Relaxed crystal structures

Th (Im-3m), relaxed in r2SCAN:
{"group": "Im-3m", "cell": {"a": 4.019}, "sites": [["Th", "2a", 0, 0, 0]]}

BaTh2As3 (P-3m1), relaxed in r2SCAN:
{"group": "P-3m1", "cell": {"a": 4.351, "c": 11.056}, "sites": [["Ba", "1a", 0, 0, 0], ["As", "2d", "1/3", "2/3", 0.1967], ["Th", "2d", "2/3", "1/3", 0.3421], ["As", "1b", 0, 0, 0.5]]}

KTh3As4 (R-3m), relaxed in r2SCAN:
{"group": "R-3m", "cell": {"a": 4.32, "c": 44.216}, "sites": [["K", "3a", 0, 0, 0], ["Th", "3b", 0, 0, 0.5], ["Th", "6c", 0, 0, 0.2475], ["As", "6c", 0, 0, 0.1279], ["As", "6c", 0, 0, 0.3859]]}

NaTh3As4 (R-3m), relaxed in r2SCAN:
{"group": "R-3m", "cell": {"a": 4.301, "c": 41.767}, "sites": [["Na", "3a", 0, 0, 0], ["Th", "3b", 0, 0, 0.5], ["Th", "6c", 0, 0, 0.2526], ["As", "6c", 0, 0, 0.1254], ["As", "6c", 0, 0, 0.3787]]}

KTh4As5 (R-3m), relaxed in r2SCAN:
{"group": "R-3m", "cell": {"a": 4.312, "c": 54.501}, "sites": [["K", "3a", 0, 0, 0], ["Th", "6c", 0, 0, 0.1972], ["Th", "6c", 0, 0, 0.403], ["As", "3b", 0, 0, 0.5], ["As", "6c", 0, 0, 0.1037], ["As", "6c", 0, 0, 0.2906]]}

KTh2PaAs4 (R-3m), relaxed in r2SCAN:
{"group": "R-3m", "cell": {"a": 4.272, "c": 44.331}, "sites": [["K", "3a", 0, 0, 0], ["Pa", "3b", 0, 0, 0.5], ["Th", "6c", 0, 0, 0.247], ["As", "6c", 0, 0, 0.129], ["As", "6c", 0, 0, 0.3859]]}

KTh2ZrAs4 (R-3m), relaxed in r2SCAN:
{"group": "R-3m", "cell": {"a": 4.199, "c": 43.466}, "sites": [["K", "3a", 0, 0, 0], ["Zr", "3b", 0, 0, 0.5], ["Th", "6c", 0, 0, 0.2439], ["As", "6c", 0, 0, 0.1327], ["As", "6c", 0, 0, 0.3871]]}

KYTh3As5 (R3m), relaxed in r2SCAN:
{"group": "R3m", "cell": {"a": 4.283, "c": 54.268}, "sites": [["K", "3a", 0, 0, 0], ["As", "3a", 0, 0, 0.1043], ["Th", "3a", 0, 0, 0.1959], ["As", "3a", 0, 0, 0.29], ["Th", "3a", 0, 0, 0.4034], ["As", "3a", 0, 0, 0.4978], ["Th", "3a", 0, 0, 0.596], ["As", "3a", 0, 0, 0.7092], ["Y", "3a", 0, 0, 0.8007], ["As", "3a", 0, 0, 0.8947]]}
